Relaxed structures from a DFT study of interstitial H near the interface of orthorhombic HfO2(100) on amorphous SiO2

They can include metastable forms and reference structures, such as a clean host or a free molecule. Learned potentials proposed many of the starting structures, and made any amorphous part.

A periodic cell (HHf50O174Si37, charge -1), relaxed in r2SCAN:
262
Lattice="11.2608 0 0 0.0512 11.2991 0 0 0 25.829" pbc="T T T"
O 2.997 5.892 0.001
O 9.782 7.887 0.11
O 6.734 0.996 0.216
O 11.282 10.008 0.195
O 9.34 1.854 0.274
O 5.031 4.174 0.324
O 0.479 6.672 0.295
O 2.595 10.719 0.387
Hf 1.235 4.831 0.823
Hf 9.081 4.15 0.919
Hf 3.785 9.043 0.85
Hf 2.457 1.399 1.288
Hf 5.945 2.772 1.274
Hf 4.619 5.799 1.284
Hf 8.145 7.421 1.313
Hf 6.665 10.444 1.318
Hf 10.371 0.476 1.374
Hf 0.064 8.34 1.428
H 5.717 8.813 1.367
O 8.699 10.696 1.762
O 4.302 1.825 1.929
O 10.881 3.896 1.887
O 6.542 6.277 1.878
O 2.015 8.604 1.897
O 7.593 3.408 2.395
O 2.865 5.556 2.449
O 0.686 1.115 2.474
O 1.991 3.238 2.475
O 4.985 10.31 2.506
O 8.826 5.622 2.56
O 4.213 7.736 2.583
O 9.653 7.974 2.603
O 6.493 1.049 2.767
O 10.963 10.14 2.75
O 5.17 4.282 2.948
O 7.336 8.899 2.897
O 2.79 0.094 3.029
O 0.558 6.681 2.96
O 9.673 1.695 3.066
Hf 0.156 2.884 3.578
Hf 6.984 5.191 3.613
Hf 2.404 7.409 3.572
Hf 4.66 0.71 3.702
Hf 9.162 9.759 3.694
Hf 3.331 4.139 3.945
Hf 5.55 8.671 3.915
Hf 7.897 1.885 3.997
Hf 10.145 6.387 4.027
Hf 1.176 10.943 4.025
O 10.259 4.323 4.523
O 5.815 6.632 4.493
O 1.316 8.898 4.548
O 3.551 2.174 4.608
O 8.048 11.156 4.592
O 0.459 1.373 5.049
O 7.22 3.634 5.023
O 2.72 5.883 5.023
O 9.479 8.166 5.065
O 4.992 10.41 5.054
O 1.59 3.637 5.2
O 8.366 5.893 5.215
O 3.877 8.151 5.2
O 6.105 1.374 5.344
O 10.622 10.421 5.285
O 4.639 4.378 5.699
O 0.132 6.6 5.724
O 6.885 8.882 5.65
O 2.432 11.162 5.745
O 9.102 2.113 5.768
Hf 4.533 6.411 6.221
Hf 0.045 8.68 6.247
Hf 2.263 1.91 6.268
Hf 9.025 4.151 6.269
Hf 6.793 10.928 6.285
Hf 10.279 0.712 6.613
Hf 5.766 2.973 6.636
Hf 1.307 5.198 6.616
Hf 8.031 7.491 6.581
Hf 3.595 9.729 6.6
O 6.353 6.294 7.119
O 1.877 8.595 7.138
O 4.065 1.836 7.24
O 10.852 4.039 7.171
O 8.6 10.87 7.199
O 0.791 1.211 7.599
O 3.095 5.728 7.63
O 9.827 8.005 7.631
O 7.555 3.502 7.689
O 5.357 10.273 7.661
O 8.709 5.737 7.818
O 4.234 8.017 7.829
O 10.966 10.239 7.811
O 1.947 3.458 7.911
O 6.463 1.223 7.961
O 0.73 6.302 8.342
O 7.458 8.604 8.329
O 9.7 1.812 8.438
O 5.197 4.03 8.42
O 3.038 10.843 8.383
Hf 2.47 7.458 8.841
Hf 4.694 0.705 8.946
Hf 0.154 2.941 8.927
Hf 6.891 5.27 8.884
Hf 9.165 9.764 8.862
Hf 1.185 10.854 9.126
Hf 10.137 6.465 9.155
Hf 7.859 1.983 9.321
Hf 3.382 4.08 9.327
Hf 5.637 8.737 9.276
O 1.182 8.788 9.639
O 5.643 6.641 9.681
O 10.242 4.39 9.818
O 3.482 2.014 9.992
O 8.201 11.274 9.96
O 0.596 1.284 10.098
O 2.698 5.867 10.226
O 9.533 8.196 10.218
O 10.634 10.402 10.337
O 5.089 10.488 10.257
O 7.24 3.759 10.38
O 8.345 6.012 10.374
O 3.837 8.223 10.516
O 6.119 1.508 10.601
O 1.556 3.59 10.608
O 4.602 4.337 11.045
O 11.237 6.597 11
O 6.939 8.966 10.955
O 2.205 10.861 11.104
O 9.065 2.25 11.154
Hf 4.421 6.431 11.42
Hf 0.115 8.693 11.405
Hf 2.132 1.601 11.495
Hf 8.98 4.311 11.464
Hf 6.691 10.974 11.638
Hf 9.911 0.459 11.658
Hf 1.198 5.309 11.826
Hf 8.185 7.584 11.82
Hf 5.864 3.084 12.079
O 6.342 6.36 12.142
O 1.802 8.255 12.276
Hf 3.323 9.531 12.255
O 10.787 4.025 12.501
O 0.246 1.516 12.597
O 8.415 11.071 12.582
O 2.984 5.818 12.805
O 3.442 1.009 12.924
O 9.865 8.188 12.854
O 10.954 10.33 12.907
O 8.746 5.827 12.958
O 5.162 10.369 13.044
O 6.056 1.294 13.101
O 1.877 3.288 13.241
O 7.436 3.817 13.194
O 4.59 7.741 13.152
Si 0.255 2.908 13.395
O 7.261 8.269 13.536
O 4.515 3.43 13.572
Si 6.072 7.224 13.557
Si 4.763 0.521 13.741
O 0.78 5.865 13.766
Si 10.324 9.28 13.984
Si 7.799 5.156 14.116
O 2.727 9.876 14.149
Si 2.267 6.125 14.298
Si 3.139 3.506 14.368
O 6.471 6.009 14.608
O 0.335 8.727 14.8
O 10.994 2.705 14.862
Si 1.909 8.928 15.147
O 9.194 9.586 15.099
O 2.865 4.883 15.158
O 2.559 7.439 15.165
O 4.724 0.65 15.37
O 8.712 4.946 15.431
O 2.826 2.337 15.454
O 0.411 0.285 15.939
Si 11.051 1.751 16.166
Si 4.059 1.788 16.343
O 9.548 7.309 16.404
O 5.026 3.096 16.52
O 9.505 1.531 16.582
Si 9.233 8.898 16.577
Si 9.423 5.721 16.675
O 1.841 9.518 16.676
O 10.818 4.976 17.041
Si 0.602 10.455 17.124
O 0.588 2.596 17.287
O 7.472 2.985 17.313
O 7.801 9.072 17.36
O 10.454 9.648 17.357
Si 6.01 3.494 17.737
O 3.638 1.328 17.847
Si 8.697 2.11 17.852
O 8.607 5.488 18.029
Si 11.085 3.766 18.105
O 6.061 5.075 18.113
O 0.906 11.291 18.484
O 8.121 0.87 18.696
O 9.728 3.056 18.681
Si 7.112 8.813 18.825
Si 7.325 5.711 18.948
O 5.536 2.641 19.025
O 5.498 8.974 19.066
O 7.341 7.281 19.242
Si 4.225 1.74 19.326
O 0.721 4.235 19.334
O 1.466 6.747 19.669
O 0.642 9.206 19.865
O 7.843 9.817 19.856
Si 0.403 10.79 19.942
Si 8.544 11.26 19.976
O 4.673 0.413 20.107
O 10.116 11.096 20.11
O 7.469 4.907 20.332
O 3.282 2.526 20.395
Si 1.215 5.319 20.395
O 3.158 8.668 20.38
Si 1.635 8.128 20.497
Si 4.771 8.68 20.51
O 2.606 4.903 21.066
O 1.103 0.189 21.17
O 5.095 4.196 21.208
O 5.286 7.294 21.171
O 8.02 0.732 21.283
Si 3.593 3.718 21.493
Si 6.618 4.464 21.634
O 0.143 5.521 21.596
O 5.221 9.786 21.608
Si 4.74 0.03 21.689
O 1.082 7.918 22.01
O 7.298 3.129 22.209
O 3.346 0.16 22.44
Si 7.275 1.54 22.427
O 5.763 0.982 22.495
Si 1.772 0.402 22.618
O 6.583 5.65 22.73
Si 5.547 6.896 22.73
Si 0.465 6.606 22.771
O 3.479 3.391 23.071
O 1.5 1.874 23.205
O 4.129 6.548 23.397
O 6.262 8.115 23.535
O 1.658 6.14 23.728
O 10.403 6.789 23.669
O 1.282 10.642 23.727
O 8.092 1.262 23.794
Si 2.551 2.66 24.214
Si 2.934 6.81 24.481
O 2.8 8.333 24.998
Si 6.011 8.572 25.051
O 3.331 1.711 25.24
Si 7.935 1.801 25.289
O 1.752 3.603 25.266
Si 10.216 6.397 25.253
Si 1.225 10.842 25.321
O 10.605 4.75 25.445
O 5.262 9.993 25.381
O 7.487 3.335 25.563
O 0.681 1.025 25.815
O 8.586 5.9 25.769
O 5.094 7.41 25.767
O 7.431 8.847 25.819

A periodic cell (HHf50O174Si37, charge -1), relaxed in r2SCAN:
262
Lattice="11.2608 0 0 0.0512 11.2991 0 0 0 25.829" pbc="T T T"
O 11.014 10.276 0.017
O 6.597 1.217 0.124
O 2.902 6.016 0.119
O 4.921 7.697 0.23
O 9.215 1.889 0.292
O 5.003 4.313 0.313
O 7.243 8.894 0.296
O 2.299 10.862 0.304
O 0.362 6.749 0.361
Hf 9.096 4.139 0.914
Hf 2.482 1.668 1.005
Hf 1.167 4.935 1.036
Hf 3.539 9.367 1.066
Hf 11.263 8.601 1.161
Hf 6.714 10.782 1.194
Hf 5.864 2.949 1.337
Hf 4.617 5.942 1.328
H 4.151 0.295 1.376
Hf 10.37 0.631 1.447
Hf 8.224 7.422 1.383
O 10.818 3.673 1.843
O 1.867 8.414 1.848
O 8.654 10.746 1.751
O 6.587 6.279 1.852
O 4.067 2.326 2.179
O 7.636 3.358 2.39
O 5.382 9.927 2.406
O 0.918 1.038 2.473
O 1.842 3.354 2.503
O 3.044 5.467 2.51
O 9.92 7.923 2.534
O 8.884 5.609 2.558
O 6.354 1.052 2.661
O 4.142 7.795 2.658
O 10.937 10.196 2.652
O 5.312 4.305 2.965
O 0.681 6.113 2.953
O 2.937 10.569 3.011
O 9.708 1.617 3.124
O 7.526 8.531 3.078
Hf 4.483 0.465 3.415
Hf 0.187 2.831 3.63
Hf 7.075 5.181 3.613
Hf 2.38 7.257 3.582
Hf 9.186 9.66 3.693
Hf 3.428 3.882 3.827
Hf 7.85 1.823 3.999
Hf 10.251 6.311 4.01
Hf 5.633 8.55 3.972
Hf 1.184 10.819 3.995
O 3.417 1.818 4.511
O 10.28 4.246 4.527
O 5.832 6.525 4.513
O 1.191 8.706 4.467
O 8.011 11.065 4.5
O 0.45 1.276 5.038
O 7.254 3.599 5.011
O 2.743 5.773 5.035
O 9.508 8.087 5.05
O 4.999 10.368 4.974
O 1.675 3.503 5.21
O 8.433 5.83 5.209
O 3.909 8.047 5.24
O 10.636 10.336 5.239
O 6.173 1.34 5.318
O 4.611 4.189 5.648
O 9.084 2.027 5.739
O 0.16 6.504 5.731
O 6.882 8.82 5.706
O 2.353 10.985 5.748
Hf 4.522 6.274 6.198
Hf 0.05 8.593 6.243
Hf 6.779 10.884 6.247
Hf 2.272 1.771 6.266
Hf 9.043 4.079 6.266
Hf 10.283 0.636 6.589
Hf 5.802 2.885 6.63
Hf 1.358 5.086 6.59
Hf 8.046 7.408 6.572
Hf 3.617 9.633 6.576
O 10.876 3.938 7.146
O 6.362 6.185 7.098
O 1.888 8.5 7.111
O 8.6 10.784 7.148
O 4.09 1.73 7.188
O 0.79 1.124 7.594
O 3.121 5.624 7.643
O 9.834 7.928 7.618
O 5.366 10.204 7.63
O 7.581 3.427 7.693
O 8.725 5.662 7.812
O 4.238 7.939 7.839
O 10.967 10.166 7.791
O 1.963 3.364 7.914
O 6.473 1.15 7.955
O 0.747 6.215 8.329
O 7.472 8.511 8.341
O 9.705 1.734 8.416
O 5.209 3.946 8.413
O 3.043 10.774 8.366
Hf 2.471 7.388 8.828
Hf 9.159 9.702 8.843
Hf 4.696 0.634 8.927
Hf 0.16 2.872 8.914
Hf 6.899 5.201 8.874
Hf 10.155 6.398 9.142
Hf 1.19 10.789 9.112
Hf 7.868 1.919 9.316
Hf 3.389 4.019 9.317
Hf 5.645 8.667 9.262
O 1.194 8.726 9.631
O 5.652 6.57 9.675
O 10.248 4.326 9.8
O 8.203 11.209 9.935
O 3.49 1.946 9.969
O 0.598 1.217 10.096
O 2.706 5.809 10.225
O 9.543 8.139 10.205
O 5.11 10.427 10.234
O 10.64 10.342 10.321
O 7.245 3.702 10.384
O 8.356 5.954 10.367
O 3.846 8.164 10.523
O 6.13 1.449 10.605
O 1.568 3.53 10.601
O 4.604 4.275 11.044
O 11.243 6.543 10.991
O 6.941 8.912 10.956
O 9.085 2.199 11.135
O 2.23 10.81 11.102
Hf 4.431 6.375 11.413
Hf 0.112 8.639 11.395
Hf 2.147 1.549 11.482
Hf 8.989 4.262 11.455
Hf 9.936 0.414 11.64
Hf 6.691 10.921 11.636
Hf 1.215 5.26 11.817
Hf 8.191 7.534 11.806
Hf 5.876 3.036 12.08
O 6.349 6.319 12.139
O 1.792 8.211 12.285
Hf 3.325 9.466 12.262
O 10.8 3.986 12.479
O 0.265 1.479 12.6
O 8.427 11.034 12.556
O 2.988 5.796 12.803
O 3.451 1.012 12.934
O 9.86 8.156 12.851
O 10.961 10.292 12.895
O 8.755 5.783 12.953
O 5.147 10.346 13.049
O 6.067 1.256 13.113
O 1.892 3.274 13.232
O 7.451 3.774 13.197
O 4.595 7.704 13.151
Si 0.275 2.879 13.379
O 7.269 8.229 13.53
O 4.539 3.419 13.583
Si 6.078 7.187 13.55
Si 4.763 0.501 13.751
O 0.779 5.837 13.752
Si 10.309 9.26 13.975
Si 7.802 5.122 14.111
O 2.713 9.85 14.152
Si 2.26 6.114 14.291
Si 3.153 3.502 14.359
O 6.47 5.971 14.601
O 0.307 8.714 14.815
O 11.009 2.718 14.85
O 9.176 9.598 15.084
O 2.872 4.879 15.151
O 2.529 7.426 15.175
Si 1.883 8.918 15.157
O 4.723 0.651 15.386
O 8.702 4.947 15.444
O 2.84 2.348 15.46
O 0.398 0.309 15.93
Si 11.066 1.787 16.165
Si 4.069 1.805 16.355
O 9.482 7.337 16.414
O 5.052 3.102 16.543
O 9.521 1.584 16.59
Si 9.188 8.932 16.573
Si 9.397 5.747 16.68
O 1.802 9.53 16.684
O 10.808 5.025 17.031
Si 0.562 10.478 17.115
O 0.606 2.649 17.276
O 7.494 3.026 17.35
O 7.76 9.142 17.363
O 10.416 9.67 17.361
Si 6.024 3.511 17.767
O 3.624 1.386 17.871
Si 8.728 2.155 17.869
Si 11.106 3.823 18.093
O 8.604 5.512 18.052
O 6.064 5.086 18.167
O 0.781 0.054 18.459
O 8.155 0.906 18.7
O 9.766 3.097 18.697
Si 7.097 8.878 18.843
Si 7.328 5.761 18.97
O 5.552 2.652 19.056
O 7.307 7.336 19.21
O 5.498 9.055 19.171
O 0.754 4.34 19.298
Si 4.207 1.803 19.35
O 1.4 6.892 19.689
O 7.875 9.855 19.867
Si 8.483 0.016 20.001
O 0.705 9.392 20.018
Si 0.396 10.958 19.965
O 4.589 0.459 20.137
O 10.103 11.19 20.21
O 3.308 2.638 20.433
O 7.502 5.056 20.405
Si 1.224 5.428 20.368
O 3.178 8.707 20.488
Si 1.635 8.229 20.581
Si 4.787 8.768 20.625
O 2.651 5.058 20.999
O 1.098 0.536 21.081
O 5.119 4.342 21.174
O 7.909 0.79 21.269
O 5.317 7.411 21.332
Si 3.621 3.878 21.475
O 0.189 5.54 21.61
Si 4.676 0.134 21.73
Si 6.62 4.595 21.677
O 5.209 9.902 21.711
O 1.065 7.956 22.074
O 7.278 3.229 22.206
Si 7.21 1.641 22.41
O 3.264 0.252 22.455
O 5.678 1.138 22.502
Si 1.719 0.661 22.561
O 6.535 5.716 22.841
Si 0.47 6.618 22.802
Si 5.526 6.987 22.892
O 3.514 3.641 23.084
O 1.548 2.133 23.205
O 4.112 6.706 23.596
O 1.071 10.929 23.608
O 10.382 6.752 23.662
O 8.036 1.361 23.773
O 1.65 6.199 23.799
O 6.253 8.163 23.757
Si 2.659 2.83 24.216
Si 2.844 6.959 24.62
O 3.468 1.708 25.052
O 2.654 8.489 25.101
Si 7.861 1.969 25.24
Si 5.893 8.679 25.23
Si 0.985 11.109 25.198
Si 10.197 6.42 25.26
O 7.466 3.499 25.53
O 10.677 4.769 25.495
O 5.215 10.121 25.525
O 1.994 3.522 25.574
O 0.553 1.286 25.777
O 8.638 5.915 25.795
O 9.686 7.992 25.803

A periodic cell (HHf50O174Si37, charge +1), relaxed in r2SCAN:
262
Lattice="11.2608 0 0 0.0512 11.2991 0 0 0 25.829" pbc="T T T"
O 9.654 7.981 0.006
O 6.692 1.097 0.125
O 11.162 10.239 0.051
O 2.877 6.009 0.152
O 4.926 7.671 0.228
O 9.275 1.905 0.288
O 0.363 6.783 0.327
O 7.231 8.858 0.268
O 2.487 10.957 0.323
O 4.876 4.161 0.404
Hf 9.097 4.119 0.959
Hf 1.115 4.998 1.008
Hf 2.341 1.832 1.065
Hf 3.544 9.29 1.086
Hf 11.246 8.584 1.2
Hf 6.802 10.705 1.247
Hf 4.619 5.882 1.293
Hf 10.402 0.621 1.443
Hf 5.886 2.815 1.354
Hf 8.198 7.385 1.395
O 4.215 1.599 1.737
O 8.749 10.72 1.739
O 10.894 3.668 1.839
O 6.561 6.189 1.861
O 1.855 8.437 1.889
O 0.945 1.087 2.448
O 7.678 3.322 2.419
O 5.311 10.045 2.375
O 2.022 3.368 2.463
O 3.177 5.549 2.63
O 8.868 5.587 2.567
O 4.149 7.866 2.643
O 9.891 7.903 2.557
O 6.451 1.024 2.711
O 10.986 10.2 2.677
O 0.711 6.095 2.922
O 5.287 4.011 3.019
O 7.484 8.628 2.99
O 3.008 10.692 2.988
O 9.764 1.62 3.118
Hf 4.597 0.508 3.599
Hf 0.241 2.847 3.645
Hf 7.041 5.103 3.642
Hf 2.424 7.296 3.622
Hf 9.237 9.659 3.721
Hf 7.91 1.813 4.024
Hf 3.428 4.061 4.026
Hf 10.258 6.288 4.022
Hf 5.64 8.554 3.958
Hf 1.262 10.82 3.99
O 3.489 1.962 4.442
O 10.291 4.223 4.513
O 5.796 6.493 4.466
O 1.242 8.741 4.49
O 8.058 11.055 4.516
O 0.506 1.276 5.01
O 7.262 3.562 5.048
O 9.524 8.077 5.049
O 5.042 10.317 4.999
O 2.738 5.803 5.101
O 1.667 3.533 5.215
O 8.434 5.81 5.193
O 3.918 8.05 5.232
O 6.149 1.295 5.299
O 10.674 10.334 5.253
O 4.649 4.244 5.721
O 0.175 6.506 5.715
O 6.91 8.786 5.679
O 2.46 11.038 5.706
O 9.123 2.02 5.751
Hf 2.294 1.791 6.272
Hf 9.059 4.075 6.294
Hf 4.553 6.326 6.274
Hf 0.069 8.597 6.269
Hf 6.82 10.855 6.273
Hf 10.315 0.627 6.609
Hf 8.078 7.4 6.593
Hf 3.638 9.636 6.608
Hf 5.831 2.866 6.659
Hf 1.355 5.11 6.658
O 6.395 6.192 7.098
O 1.911 8.513 7.12
O 4.11 1.721 7.171
O 10.892 3.948 7.154
O 8.636 10.774 7.151
O 0.833 1.123 7.577
O 9.864 7.921 7.626
O 5.395 10.195 7.636
O 7.609 3.418 7.702
O 3.145 5.634 7.675
O 8.744 5.658 7.815
O 4.266 7.934 7.833
O 10.994 10.167 7.804
O 6.499 1.146 7.94
O 1.983 3.368 7.909
O 0.762 6.229 8.339
O 7.496 8.515 8.327
O 9.737 1.724 8.416
O 5.234 3.925 8.419
O 3.067 10.765 8.363
Hf 4.726 0.633 8.943
Hf 0.182 2.868 8.935
Hf 6.919 5.19 8.9
Hf 2.501 7.395 8.867
Hf 9.186 9.697 8.867
Hf 1.22 10.778 9.138
Hf 10.166 6.393 9.172
Hf 7.898 1.909 9.336
Hf 3.411 4.015 9.341
Hf 5.677 8.662 9.284
O 1.203 8.72 9.639
O 5.667 6.562 9.669
O 10.265 4.319 9.805
O 8.216 11.2 9.928
O 3.507 1.94 9.964
O 0.621 1.213 10.091
O 2.714 5.808 10.238
O 9.556 8.134 10.214
O 5.126 10.423 10.235
O 10.66 10.337 10.336
O 7.266 3.693 10.388
O 8.372 5.947 10.374
O 3.863 8.159 10.507
O 6.147 1.442 10.593
O 1.589 3.524 10.598
O 6.962 8.905 10.949
O 4.624 4.277 11.042
O 11.253 6.534 11.004
O 9.104 2.187 11.138
O 2.245 10.803 11.101
Hf 4.439 6.374 11.426
Hf 0.128 8.631 11.421
Hf 2.166 1.542 11.494
Hf 9.004 4.254 11.475
Hf 6.708 10.915 11.645
Hf 9.961 0.403 11.663
Hf 1.228 5.253 11.837
Hf 8.208 7.529 11.829
Hf 5.889 3.031 12.094
O 6.357 6.326 12.138
O 1.82 8.196 12.277
Hf 3.342 9.467 12.288
O 10.814 3.974 12.486
O 0.289 1.47 12.6
O 8.444 11.018 12.555
O 3.01 5.781 12.814
O 3.476 0.987 12.925
O 9.874 8.152 12.865
O 10.98 10.281 12.91
O 8.762 5.778 12.961
O 6.09 1.248 13.103
O 4.602 7.713 13.143
O 5.176 10.336 13.056
O 1.903 3.266 13.229
O 7.46 3.774 13.198
Si 0.287 2.866 13.391
O 7.277 8.232 13.532
O 4.543 3.401 13.574
Si 6.083 7.192 13.555
Si 4.789 0.494 13.754
O 0.799 5.83 13.76
Si 10.324 9.252 13.997
Si 7.803 5.123 14.123
O 2.721 9.841 14.157
Si 2.28 6.099 14.306
Si 3.16 3.488 14.363
O 6.465 5.97 14.598
O 0.328 8.692 14.818
O 11.01 2.693 14.854
O 9.192 9.602 15.1
O 2.884 4.86 15.161
O 2.56 7.414 15.175
Si 1.901 8.899 15.164
O 4.752 0.656 15.382
O 2.837 2.319 15.444
O 8.695 4.954 15.455
O 0.397 0.287 15.943
Si 11.047 1.758 16.17
Si 4.078 1.805 16.341
O 9.494 7.342 16.403
O 5.021 3.134 16.516
O 9.494 1.555 16.573
Si 9.197 8.932 16.591
Si 9.398 5.757 16.685
O 1.824 9.507 16.686
O 10.798 5.009 17.023
Si 0.584 10.452 17.119
O 0.573 2.618 17.292
O 7.47 3.061 17.276
O 7.771 9.137 17.389
O 10.433 9.659 17.378
Si 6.013 3.563 17.719
Si 8.674 2.161 17.82
O 3.648 1.376 17.856
Si 11.062 3.802 18.085
O 6.069 5.136 18.13
O 8.613 5.559 18.069
O 0.904 11.291 18.473
O 8.045 0.937 18.655
O 9.707 3.091 18.667
Si 7.081 8.9 18.862
O 5.543 2.725 19.024
Si 7.32 5.792 18.966
O 5.472 9.085 19.17
Si 4.22 1.851 19.314
O 0.688 4.316 19.309
O 7.277 7.361 19.26
O 1.248 6.915 19.652
O 7.846 9.902 19.88
Si 0.347 10.95 19.946
Si 8.438 0.076 19.955
O 10.021 0.021 20.106
O 0.532 9.373 20.1
O 4.646 0.548 20.151
Si 1.159 5.445 20.326
O 3.269 2.684 20.359
O 7.48 5.054 20.392
O 3.08 8.733 20.382
Si 1.546 8.232 20.553
Si 4.689 8.787 20.578
O 2.643 5.148 20.872
O 1.085 0.476 21.085
O 7.904 0.863 21.239
O 5.088 4.37 21.163
O 5.189 7.433 21.318
Si 3.57 3.947 21.362
O 0.193 5.503 21.632
Si 4.685 0.178 21.72
Si 6.589 4.625 21.662
O 5.059 9.912 21.7
O 1.104 7.914 22.086
O 7.21 3.263 22.247
Si 7.225 1.671 22.415
O 3.292 0.445 22.48
Si 1.696 0.661 22.541
O 5.721 1.08 22.582
O 6.497 5.769 22.809
Si 0.465 6.596 22.803
Si 5.464 7.02 22.863
O 3.366 3.722 22.976
O 1.416 2.135 23.173
O 4.085 6.69 23.627
O 1.202 10.895 23.641
O 10.371 6.751 23.663
O 6.173 8.216 23.723
O 8.096 1.413 23.759
O 1.62 6.167 23.838
Si 2.513 2.928 24.08
H 3.922 1.084 24.448
Si 2.816 6.949 24.631
O 3.466 1.814 24.889
O 2.637 8.478 25.134
Si 5.863 8.692 25.217
Si 1.134 11.071 25.234
Si 7.906 1.935 25.25
Si 10.17 6.432 25.253
O 1.975 3.513 25.519
O 10.685 4.786 25.527
O 7.425 3.435 25.617
O 5.19 10.128 25.574
O 0.611 1.252 25.751
O 8.628 5.88 25.798
